Relaxed structures: R-3c PrAlO3(11-20) on Cmc21 Si2N2O(110)

2 cells of PrAlO3(11-20) on 3 of Si2N2O(110), with [1-10-1] along [1-10]; the film is strained by −1.5% and −3.4% in the plane and +1.3% along its normal. The learned potential PET-MAD placed the film on the substrate, for up to three pairs of terminations. DFT then relaxed up to 6 Å on each side of the interface, with the rest of the substrate held and the rest of the film rigid, and the same atoms of each slab alone.

The interface (28 Al, 48 N, 108 O, 28 Pr and 48 Si atoms), relaxed in r2SCAN+rVV10:
260
Lattice="0 5.2174 0 -14.5465 0 0 0 0 50.4" pbc="T T F"
N -13.819 2.259 6.676
N -8.97 2.259 6.676
N -4.121 2.259 6.676
Si -12.316 2.621 7.093
Si -7.467 2.621 7.093
Si -2.618 2.621 7.093
O -11.732 4.103 7.203
O -6.883 4.103 7.203
O -2.034 4.103 7.203
N -11.366 1.462 7.835
N -6.517 1.462 7.835
N -1.668 1.462 7.835
Si -14.519 1.683 8.076
Si -9.67 1.683 8.076
Si -4.821 1.683 8.076
Si -12.12 0.007 8.356
Si -7.272 0.007 8.356
Si -2.423 0.007 8.356
N -13.802 0.19 8.644
N -8.953 0.19 8.644
N -4.104 0.19 8.644
O -14.326 2.77 9.311
O -9.477 2.77 9.311
O -4.628 2.77 9.311
Si -9.701 4.314 9.761
Si -4.852 4.314 9.761
Si -0.003 4.314 9.761
N -11.379 4.71 9.82
N -6.53 4.71 9.82
N -1.681 4.71 9.82
N -13.799 4.506 11.3
N -8.95 4.506 11.3
N -4.102 4.506 11.3
Si -12.126 4.879 11.363
Si -7.277 4.879 11.363
Si -2.429 4.879 11.363
O -11.867 1.174 11.894
O -7.019 1.174 11.894
O -2.17 1.174 11.894
N -11.373 3.775 12.454
N -6.524 3.775 12.454
N -1.675 3.775 12.454
Si -9.699 4.005 12.771
Si -4.85 4.005 12.771
Si -0.001 4.005 12.771
Si -12.123 2.328 13.008
Si -7.274 2.328 13.008
Si -2.425 2.328 13.008
N -13.797 2.558 13.324
N -8.948 2.558 13.324
N -4.1 2.558 13.324
O -14.292 5.16 13.885
O -9.443 5.16 13.885
O -4.594 5.16 13.885
Si -9.699 1.455 14.42
Si -4.85 1.455 14.42
Si -0.001 1.455 14.42
N -11.373 1.84 14.485
N -6.524 1.84 14.485
N -1.675 1.84 14.485
N -13.797 1.605 15.962
N -8.948 1.605 15.962
N -4.1 1.605 15.962
Si -12.123 1.991 16.027
Si -7.274 1.991 16.027
Si -2.425 1.991 16.027
O -11.867 3.503 16.562
O -7.019 3.503 16.562
O -2.17 3.503 16.562
N -11.373 0.887 17.123
N -6.524 0.887 17.123
N -1.675 0.887 17.123
Si -9.699 1.118 17.439
Si -4.85 1.118 17.439
Si -0.001 1.118 17.439
Si -12.123 4.658 17.677
Si -7.274 4.658 17.677
Si -2.425 4.658 17.677
N -13.797 4.888 17.993
N -8.948 4.888 17.993
N -4.1 4.888 17.993
O -14.292 2.272 18.553
O -9.443 2.272 18.553
O -4.594 2.272 18.553
Si -14.545 3.791 19.097
Si -9.712 3.797 19.098
Si -4.834 3.768 19.067
N -6.51 4.169 19.14
N -11.381 4.217 19.186
N -1.657 4.243 19.192
N -4.008 3.706 20.551
N -13.79 3.939 20.642
N -8.963 4.063 20.64
Si -12.134 4.423 20.743
Si -7.27 4.4 20.655
Si -2.417 4.319 20.759
O -7.028 0.716 21.106
O -11.941 0.726 21.314
O -2.266 0.581 21.488
N -1.66 3.18 21.823
N -6.528 3.295 21.761
N -11.376 3.347 21.863
Si -4.83 3.397 22.023
Si -0.005 3.46 22.106
Si -9.702 3.58 22.123
Si -7.295 1.832 22.258
Si -12.082 1.874 22.5
N -8.981 2.076 22.505
Si -2.405 1.811 22.603
O -4.555 4.875 22.576
N -13.766 2.109 22.842
N -4.077 2.155 23.042
O -14.312 4.675 23.165
O -9.355 4.678 23.387
Si -5.071 0.751 23.589
Si -9.717 1.079 23.693
N -6.574 1.426 23.713
Si -0.051 0.918 23.765
N -11.329 1.455 23.962
N -1.584 1.557 24.099
O -4.982 4.898 24.915
O -12.309 4.143 25.015
O -8.948 1.65 25.058
O -1.679 4.354 25.062
O -14.063 0.831 25.36
Pr -7.036 3.16 25.519
Pr -14.293 3.313 25.706
Al -12.337 0.416 25.997
Al -1.683 0.65 25.993
Pr -3.328 3.31 26.034
Pr -10.721 3.048 26.076
O -7.033 0.414 26.228
O -10.594 0.359 26.447
Al -8.787 0.5 26.44
Al -5.266 0.626 26.4
O -3.433 0.922 26.385
O -5.517 2.283 27.077
O -8.684 4.019 27.069
O -12.582 1.946 27.231
O -1.272 2.023 27.211
O -12.784 4.618 27.532
O -1.422 4.692 27.538
O -8.783 1.574 27.823
O -5.15 4.76 27.757
O -3.358 3.112 28.52
O -10.685 3.243 28.588
Al -12.515 3.23 28.745
Al -1.527 3.241 28.733
Pr -14.298 0.658 28.828
Al -8.841 3.145 28.785
Al -5.199 3.245 28.781
Pr -10.751 0.587 28.874
Pr -6.997 0.576 28.932
Pr -3.287 0.595 28.874
O -14.299 3.16 29.064
O -7.016 3.245 29.062
O -5.091 1.819 30.037
O -8.962 4.612 30.037
O -12.346 1.871 30.111
O -1.691 1.923 30.167
O -12.369 4.46 30.231
O -1.71 4.504 30.172
O -8.972 2.024 30.313
O -5.029 4.414 30.283
O -14.294 0.599 31.342
O -7.021 0.599 31.342
Al -12.475 0.601 31.531
Al -8.839 0.601 31.532
Al -5.202 0.601 31.531
Al -1.566 0.601 31.532
Pr -14.292 3.208 31.515
Pr -10.655 3.209 31.548
Pr -7.019 3.208 31.515
Pr -3.382 3.209 31.548
O -10.657 0.605 31.721
O -3.384 0.605 31.721
O -12.587 1.925 32.846
O -5.314 1.925 32.846
O -8.733 4.495 32.847
O -1.459 4.495 32.847
O -8.728 1.885 32.918
O -1.455 1.885 32.918
O -12.584 4.535 32.919
O -5.311 4.535 32.919
O -10.657 3.208 34.044
O -3.384 3.208 34.044
Pr -10.655 0.6 34.218
Pr -3.382 0.6 34.218
Al -12.476 3.21 34.234
Al -8.839 3.21 34.234
Al -5.202 3.21 34.234
Al -1.565 3.21 34.234
Pr -14.292 0.601 34.251
Pr -7.019 0.601 34.251
O -14.293 3.213 34.423
O -7.02 3.213 34.423
O -12.369 1.886 35.549
O -5.096 1.886 35.549
O -8.95 4.534 35.548
O -1.677 4.534 35.548
O -8.947 1.926 35.622
O -1.674 1.926 35.622
O -12.365 4.494 35.621
O -5.092 4.494 35.621
O -14.294 0.599 36.746
O -7.021 0.599 36.746
Al -12.475 0.601 36.936
Al -8.839 0.601 36.937
Al -5.202 0.601 36.936
Al -1.566 0.601 36.937
Pr -14.292 3.208 36.92
Pr -7.019 3.208 36.92
Pr -10.655 3.209 36.953
Pr -3.382 3.209 36.953
O -10.657 0.605 37.126
O -3.384 0.605 37.126
O -8.739 4.47 38.245
O -1.466 4.47 38.245
O -12.593 1.902 38.297
O -8.718 1.865 38.337
O -5.32 1.902 38.297
O -1.445 1.865 38.337
O -12.581 4.509 38.286
O -5.307 4.509 38.286
O -10.657 3.172 39.5
O -3.384 3.172 39.5
Pr -10.659 0.619 39.608
Pr -3.385 0.619 39.608
Pr -14.288 0.61 39.674
Pr -7.014 0.61 39.674
Al -12.478 3.203 39.666
Al -8.837 3.197 39.667
Al -5.204 3.203 39.666
Al -1.563 3.197 39.667
O -14.294 3.221 39.821
O -7.021 3.221 39.821
O -12.366 4.566 40.918
O -8.944 4.586 40.896
O -5.093 4.566 40.918
O -1.67 4.586 40.896
O -12.405 1.895 41.091
O -8.914 1.915 41.118
O -5.132 1.895 41.091
O -1.641 1.915 41.118
Al -8.873 0.449 42.345
Al -1.599 0.449 42.345
Al -12.446 0.442 42.352
Al -5.173 0.442 42.352
Pr -14.292 3.245 42.409
Pr -7.019 3.245 42.409
O -14.293 0.759 42.487
O -7.019 0.759 42.487
Pr -10.659 3.234 42.494
Pr -3.385 3.234 42.494
O -10.662 0.801 42.718
O -3.388 0.801 42.718
O -8.813 4.191 43.443
O -1.54 4.191 43.443
O -12.503 4.188 43.458
O -5.229 4.188 43.458

The strained slab of R-3c PrAlO3(11-20) alone (28 Al, 84 O and 28 Pr atoms), relaxed in r2SCAN+rVV10:
140
Lattice="0 5.2174 0 -14.5465 0 0 0 0 32" pbc="T T F"
O -12.411 4.334 6.822
O -8.856 4.327 6.801
O -5.138 4.334 6.822
O -1.583 4.327 6.801
O -14.272 0.971 7.495
O -6.999 0.971 7.495
O -10.628 0.906 7.839
O -3.355 0.906 7.838
Pr -14.271 3.371 7.756
Pr -6.998 3.371 7.756
Al -12.497 0.585 7.899
Al -8.767 0.575 7.889
Al -5.224 0.585 7.899
Al -1.494 0.575 7.889
Pr -10.63 3.375 7.863
Pr -3.357 3.375 7.863
O -12.56 2.055 9.137
O -5.287 2.055 9.137
O -8.705 2.03 9.169
O -1.432 2.031 9.169
O -8.646 4.707 9.327
O -1.373 4.706 9.327
O -12.606 4.733 9.357
O -5.333 4.733 9.357
O -10.631 3.381 10.353
O -3.358 3.381 10.353
Pr -14.272 0.778 10.632
Pr -10.627 0.759 10.559
Pr -6.999 0.778 10.632
Pr -3.353 0.759 10.559
Al -12.45 3.345 10.578
Al -5.177 3.345 10.578
Al -8.811 3.353 10.578
Al -1.538 3.353 10.579
O -14.267 3.305 10.808
O -6.993 3.305 10.808
O -12.295 2.006 11.888
O -5.022 2.006 11.888
O -8.963 2.053 11.936
O -1.69 2.053 11.936
O -8.945 4.657 11.947
O -1.672 4.657 11.947
O -12.322 4.608 11.998
O -5.049 4.608 11.998
O -14.268 0.749 13.109
O -6.995 0.749 13.109
Al -12.449 0.75 13.298
Al -8.813 0.75 13.299
Al -5.176 0.75 13.298
Al -1.54 0.75 13.299
Pr -14.266 3.358 13.282
Pr -10.63 3.359 13.315
Pr -6.992 3.358 13.282
Pr -3.356 3.359 13.315
O -10.631 0.754 13.488
O -3.358 0.754 13.488
O -12.561 2.074 14.613
O -5.288 2.074 14.613
O -8.707 4.644 14.614
O -1.433 4.644 14.614
O -8.702 2.035 14.685
O -1.429 2.035 14.685
O -12.558 4.684 14.687
O -5.285 4.684 14.687
O -10.631 3.357 15.811
O -3.358 3.357 15.811
Pr -10.629 0.749 15.985
Pr -3.356 0.749 15.985
Pr -14.266 0.75 16.017
Pr -6.993 0.75 16.017
Al -12.45 3.359 16.001
Al -8.813 3.359 16.001
Al -5.176 3.359 16.001
Al -1.54 3.359 16.001
O -14.268 3.363 16.19
O -6.994 3.363 16.19
O -12.343 2.035 17.316
O -5.07 2.035 17.316
O -8.924 4.683 17.315
O -1.651 4.683 17.315
O -8.921 2.076 17.389
O -1.648 2.076 17.389
O -12.339 4.644 17.388
O -5.066 4.644 17.388
O -14.268 0.749 18.513
O -6.995 0.749 18.513
Al -12.449 0.75 18.703
Al -8.813 0.75 18.703
Al -5.176 0.75 18.703
Al -1.54 0.75 18.703
Pr -14.266 3.358 18.687
Pr -10.63 3.359 18.72
Pr -6.992 3.358 18.687
Pr -3.356 3.359 18.72
O -10.631 0.754 18.893
O -3.358 0.754 18.893
O -8.713 4.619 20.012
O -1.44 4.619 20.012
O -8.692 2.015 20.104
O -1.419 2.015 20.104
O -12.567 2.052 20.064
O -5.294 2.052 20.064
O -12.555 4.658 20.053
O -5.281 4.658 20.053
O -10.631 3.322 21.267
O -3.357 3.322 21.267
Pr -14.262 0.759 21.441
Pr -10.633 0.768 21.375
Pr -6.989 0.759 21.441
Pr -3.359 0.768 21.375
Al -8.811 3.346 21.434
Al -1.538 3.346 21.434
Al -12.452 3.352 21.433
Al -5.178 3.352 21.433
O -14.268 3.37 21.588
O -6.995 3.37 21.588
O -12.34 4.715 22.685
O -8.918 4.735 22.663
O -5.067 4.715 22.685
O -1.644 4.735 22.663
O -12.379 2.044 22.858
O -5.106 2.044 22.858
O -8.888 2.065 22.885
O -1.615 2.065 22.885
Al -12.42 0.591 24.119
Al -8.847 0.598 24.112
Al -5.147 0.591 24.119
Al -1.573 0.598 24.112
Pr -14.266 3.394 24.176
Pr -6.993 3.394 24.176
O -14.267 0.908 24.254
O -6.993 0.908 24.254
Pr -10.633 3.384 24.261
Pr -3.36 3.384 24.261
O -10.636 0.951 24.485
O -3.362 0.951 24.485
O -12.477 4.337 25.225
O -8.787 4.341 25.21
O -5.204 4.337 25.225
O -1.514 4.341 25.21

The interface (28 Al, 48 N, 108 O, 28 Pr and 48 Si atoms), relaxed in r2SCAN+rVV10:
260
Lattice="0 5.2174 0 -14.5465 0 0 0 0 50.4" pbc="T T F"
N -13.819 2.259 6.625
N -8.97 2.259 6.625
N -4.121 2.259 6.625
Si -12.316 2.621 7.041
Si -7.467 2.621 7.041
Si -2.618 2.621 7.041
O -11.732 4.103 7.151
O -6.883 4.103 7.151
O -2.034 4.103 7.151
N -11.366 1.462 7.783
N -6.517 1.462 7.783
N -1.668 1.462 7.783
Si -14.519 1.683 8.025
Si -9.67 1.683 8.025
Si -4.821 1.683 8.025
Si -12.12 0.007 8.304
Si -7.272 0.007 8.304
Si -2.423 0.007 8.304
N -13.802 0.19 8.592
N -8.953 0.19 8.592
N -4.104 0.19 8.592
O -14.326 2.77 9.259
O -9.477 2.77 9.259
O -4.628 2.77 9.259
Si -9.701 4.314 9.71
Si -4.852 4.314 9.71
Si -0.003 4.314 9.71
N -11.379 4.71 9.768
N -6.53 4.71 9.768
N -1.681 4.71 9.768
N -13.799 4.506 11.249
N -8.95 4.506 11.249
N -4.102 4.506 11.249
Si -12.126 4.879 11.312
Si -7.277 4.879 11.312
Si -2.429 4.879 11.312
O -11.867 1.174 11.843
O -7.019 1.174 11.843
O -2.17 1.174 11.843
N -11.373 3.775 12.403
N -6.524 3.775 12.403
N -1.675 3.775 12.403
Si -9.699 4.005 12.719
Si -4.85 4.005 12.719
Si -0.001 4.005 12.719
Si -12.123 2.328 12.957
Si -7.274 2.328 12.957
Si -2.425 2.328 12.957
N -13.797 2.558 13.273
N -8.948 2.558 13.273
N -4.1 2.558 13.273
O -14.292 5.16 13.833
O -9.443 5.16 13.833
O -4.594 5.16 13.833
Si -9.699 1.455 14.369
Si -4.85 1.455 14.369
Si -0.001 1.455 14.369
N -11.373 1.84 14.434
N -6.524 1.84 14.434
N -1.675 1.84 14.434
N -13.797 1.605 15.911
N -8.948 1.605 15.911
N -4.1 1.605 15.911
Si -12.123 1.991 15.976
Si -7.274 1.991 15.976
Si -2.425 1.991 15.976
O -11.867 3.503 16.511
O -7.019 3.503 16.511
O -2.17 3.503 16.511
N -11.373 0.887 17.071
N -6.524 0.887 17.071
N -1.675 0.887 17.071
Si -9.699 1.118 17.387
Si -4.85 1.118 17.387
Si -0.001 1.118 17.387
Si -12.123 4.658 17.625
Si -7.274 4.658 17.625
Si -2.425 4.658 17.625
N -13.797 4.888 17.941
N -8.948 4.888 17.941
N -4.1 4.888 17.941
O -14.292 2.272 18.502
O -9.443 2.272 18.502
O -4.594 2.272 18.502
Si -9.714 3.792 18.997
Si -4.822 3.773 19.061
Si -0.019 3.787 19.051
N -6.501 4.132 19.055
N -11.389 4.158 19.093
N -1.69 4.195 19.158
N -8.943 4.047 20.501
N -13.822 3.941 20.605
N -4.089 3.867 20.64
Si -12.153 4.357 20.626
Si -7.243 4.375 20.561
Si -2.414 4.268 20.764
O -6.937 0.702 20.931
O -11.793 0.654 21.123
O -2.26 0.526 21.433
N -11.387 3.278 21.724
N -6.526 3.285 21.672
N -1.667 3.118 21.852
Si -9.706 3.464 21.9
Si -7.285 1.81 22.065
Si -14.529 3.339 22.088
Si -4.858 3.422 22.133
N -8.988 1.959 22.177
Si -12.074 1.784 22.295
Si -2.372 1.675 22.626
N -13.742 1.883 22.565
N -4.125 2.005 22.895
Si -9.806 0.838 23.061
O -9.277 4.563 23.057
O -14.099 4.413 23.26
O -4.757 4.601 23.266
N -6.84 1.357 23.583
Si -14.392 0.741 23.701
Si -5.24 0.888 23.67
N -11.213 1.31 23.69
N -1.444 1.178 23.994
O -13.414 0.935 25.088
O -5.255 0.906 25.325
O -9.425 3.103 25.355
O -2.292 3.34 25.401
Pr -7.511 2.073 25.93
O -7.511 4.761 26.064
Pr -11.254 2.08 26.157
Pr -0.484 2.245 26.251
O -11.255 4.792 26.322
Al -9.337 4.551 26.431
O -0.349 4.692 26.42
Pr -3.862 2.244 26.531
Al -2.141 4.674 26.53
Al -13.119 4.881 26.463
Al -5.761 4.853 26.574
O -3.959 4.707 26.761
O -9.275 0.984 27.365
O -13.065 3.298 27.438
O -5.941 3.263 27.485
O -2.048 1.017 27.581
O -13.112 0.721 27.89
O -5.921 0.705 27.966
O -2.049 3.627 28.045
O -9.309 3.651 27.97
O -11.201 2.127 28.854
Al -9.408 2.171 29.047
O -3.97 2.165 28.977
Pr -11.219 4.762 29.049
Al -13.008 2.146 29.05
Al -5.809 2.141 29.095
Pr -0.289 4.784 29.134
Al -2.124 2.19 29.152
Pr -7.616 4.766 29.176
Pr -3.951 4.783 29.184
O -7.611 2.151 29.329
O -0.291 2.167 29.275
O -9.528 0.747 30.321
O -12.911 3.556 30.321
O -2.226 0.776 30.376
O -5.681 3.553 30.357
O -12.912 0.947 30.543
O -5.651 0.951 30.577
O -9.546 3.358 30.567
O -2.252 3.363 30.601
O -7.59 4.769 31.63
O -0.316 4.769 31.63
Pr -11.225 2.159 31.837
Pr -7.588 2.16 31.804
Pr -3.951 2.159 31.837
Pr -0.314 2.16 31.804
Al -13.044 4.768 31.82
Al -9.408 4.768 31.82
Al -5.771 4.768 31.82
Al -2.135 4.768 31.82
O -11.226 4.764 32.01
O -3.953 4.764 32.01
O -9.302 0.874 33.136
O -2.029 0.874 33.136
O -13.156 3.444 33.135
O -5.883 3.444 33.135
O -13.153 0.834 33.208
O -5.88 0.834 33.208
O -9.297 3.483 33.207
O -2.024 3.483 33.207
O -11.226 2.161 34.333
O -3.953 2.161 34.333
Al -13.045 2.159 34.523
Al -9.408 2.159 34.523
Al -5.771 2.159 34.523
Al -2.135 2.159 34.523
Pr -11.224 4.769 34.506
Pr -7.588 4.768 34.539
Pr -3.951 4.769 34.506
Pr -0.315 4.768 34.539
O -7.589 2.155 34.712
O -0.316 2.155 34.712
O -9.519 0.835 35.837
O -2.246 0.835 35.837
O -12.938 3.483 35.838
O -5.665 3.483 35.838
O -12.934 0.875 35.909
O -5.661 0.875 35.909
O -9.516 3.443 35.911
O -2.243 3.443 35.911
O -7.59 4.769 37.035
O -0.316 4.769 37.035
Pr -11.225 2.159 37.242
Pr -7.588 2.16 37.209
Pr -3.951 2.159 37.242
Pr -0.314 2.16 37.209
Al -13.044 4.768 37.225
Al -9.408 4.768 37.225
Al -5.771 4.768 37.225
Al -2.135 4.768 37.225
O -11.226 4.764 37.414
O -3.953 4.764 37.414
O -9.305 0.929 38.498
O -2.032 0.929 38.498
O -13.152 3.389 38.498
O -5.879 3.389 38.498
O -13.142 0.787 38.663
O -5.869 0.787 38.663
O -9.308 3.532 38.663
O -2.034 3.532 38.663
O -11.226 2.16 39.806
O -3.953 2.16 39.806
Pr -11.224 4.77 39.907
Pr -3.95 4.77 39.907
Al -13.048 2.158 39.953
Al -9.404 2.162 39.952
Al -5.775 2.158 39.953
Al -2.131 2.162 39.952
Pr -7.588 4.769 39.962
Pr -0.314 4.769 39.962
O -7.589 2.157 40.091
O -0.316 2.157 40.091
O -9.487 0.751 41.12
O -2.214 0.751 41.12
O -12.967 3.57 41.119
O -5.694 3.57 41.119
O -12.973 0.914 41.504
O -5.7 0.914 41.504
O -9.479 3.407 41.503
O -2.206 3.407 41.503
Al -13.022 4.559 42.62
Al -5.749 4.559 42.62
Al -9.43 4.978 42.62
Al -2.157 4.978 42.62
Pr -7.588 2.161 42.698
Pr -0.315 2.161 42.698
O -7.589 4.768 42.703
O -0.315 4.768 42.703
Pr -11.223 2.161 42.795
Pr -3.95 2.161 42.795
O -11.226 4.769 42.908
O -3.953 4.769 42.908
O -9.371 1.208 43.749
O -2.098 1.208 43.749
O -13.079 3.108 43.747
O -5.805 3.108 43.747

The strained slab of R-3c PrAlO3(11-20) alone (28 Al, 84 O and 28 Pr atoms), relaxed in r2SCAN+rVV10:
140
Lattice="0 5.2174 0 -14.5465 0 0 0 0 32" pbc="T T F"
O -12.991 1.223 6.807
O -5.718 1.223 6.807
O -9.444 3.126 6.807
O -2.17 3.126 6.807
O -7.581 4.783 7.642
O -0.308 4.783 7.642
Pr -7.581 2.174 7.768
Pr -0.308 2.174 7.767
Pr -11.218 2.175 7.871
Pr -3.944 2.174 7.871
Al -9.371 4.568 7.914
Al -2.098 4.568 7.914
O -11.217 4.783 7.901
O -3.944 4.783 7.901
Al -13.064 4.998 7.914
Al -5.791 4.998 7.914
O -9.309 0.952 9.012
O -2.036 0.952 9.012
O -13.127 3.396 9.012
O -5.853 3.396 9.012
O -13.133 0.737 9.441
O -5.86 0.737 9.441
O -9.301 3.611 9.441
O -2.028 3.611 9.441
O -11.217 2.176 10.395
O -3.944 2.176 10.395
Al -13.031 2.171 10.581
Al -9.404 2.178 10.582
Al -5.758 2.171 10.581
Al -2.131 2.178 10.582
Pr -11.218 4.783 10.557
Pr -7.581 4.783 10.624
Pr -3.944 4.783 10.557
Pr -0.308 4.783 10.624
O -7.581 2.173 10.755
O -0.308 2.173 10.755
O -9.514 0.78 11.836
O -2.24 0.78 11.836
O -12.924 3.569 11.836
O -5.651 3.569 11.836
O -12.91 0.969 12.046
O -5.637 0.969 12.046
O -9.521 3.381 12.046
O -2.248 3.381 12.046
O -7.581 4.785 13.107
O -0.308 4.785 13.107
Pr -11.216 2.175 13.314
Pr -7.579 2.176 13.281
Pr -3.943 2.175 13.314
Pr -0.306 2.176 13.281
Al -13.036 4.784 13.297
Al -9.399 4.784 13.298
Al -5.763 4.784 13.297
Al -2.126 4.784 13.298
O -11.217 4.78 13.487
O -3.944 4.78 13.487
O -9.293 0.89 14.613
O -2.02 0.89 14.613
O -13.147 3.46 14.612
O -5.874 3.46 14.612
O -13.144 0.85 14.685
O -5.871 0.85 14.685
O -9.289 3.499 14.684
O -2.015 3.499 14.684
O -11.218 2.176 15.81
O -3.944 2.176 15.81
Al -13.036 2.175 16
Al -9.399 2.175 16
Al -5.763 2.175 16
Al -2.126 2.175 16
Pr -11.216 4.785 15.984
Pr -7.579 4.784 16.016
Pr -3.942 4.785 15.984
Pr -0.306 4.784 16.016
O -7.581 2.171 16.189
O -0.307 2.171 16.189
O -9.511 0.851 17.314
O -2.237 0.851 17.314
O -12.93 3.499 17.315
O -5.657 3.499 17.315
O -12.925 0.89 17.387
O -5.652 0.89 17.387
O -9.508 3.458 17.388
O -2.234 3.458 17.388
O -7.581 4.785 18.512
O -0.308 4.785 18.512
Pr -11.216 2.175 18.719
Pr -7.579 2.176 18.686
Pr -3.943 2.175 18.719
Pr -0.306 2.176 18.686
Al -13.036 4.784 18.702
Al -9.399 4.784 18.702
Al -5.763 4.784 18.702
Al -2.126 4.784 18.702
O -11.217 4.78 18.892
O -3.944 4.78 18.892
O -9.296 0.945 19.975
O -2.023 0.945 19.975
O -13.144 3.405 19.975
O -5.87 3.405 19.975
O -13.134 0.803 20.14
O -5.86 0.803 20.14
O -9.299 3.548 20.14
O -2.026 3.548 20.14
O -11.217 2.176 21.283
O -3.944 2.176 21.283
Al -13.04 2.173 21.43
Al -9.395 2.177 21.429
Al -5.766 2.173 21.43
Al -2.122 2.177 21.429
Pr -11.215 4.785 21.384
Pr -7.579 4.785 21.439
Pr -3.942 4.785 21.384
Pr -0.305 4.785 21.439
O -7.58 2.173 21.568
O -0.307 2.173 21.568
O -9.479 0.766 22.597
O -2.205 0.766 22.597
O -12.959 3.585 22.596
O -5.685 3.585 22.596
O -12.964 0.929 22.982
O -5.691 0.929 22.982
O -9.47 3.422 22.98
O -2.197 3.422 22.98
Al -13.014 4.575 24.097
Al -5.74 4.575 24.097
Al -9.421 4.993 24.097
Al -2.148 4.993 24.097
Pr -7.58 2.176 24.175
Pr -0.306 2.176 24.175
O -7.58 4.784 24.18
O -0.307 4.784 24.18
Pr -11.215 2.177 24.272
Pr -3.942 2.177 24.272
O -11.217 4.785 24.385
O -3.944 4.785 24.385
O -9.362 1.224 25.227
O -2.089 1.224 25.227
O -13.07 3.123 25.224
O -5.797 3.123 25.224
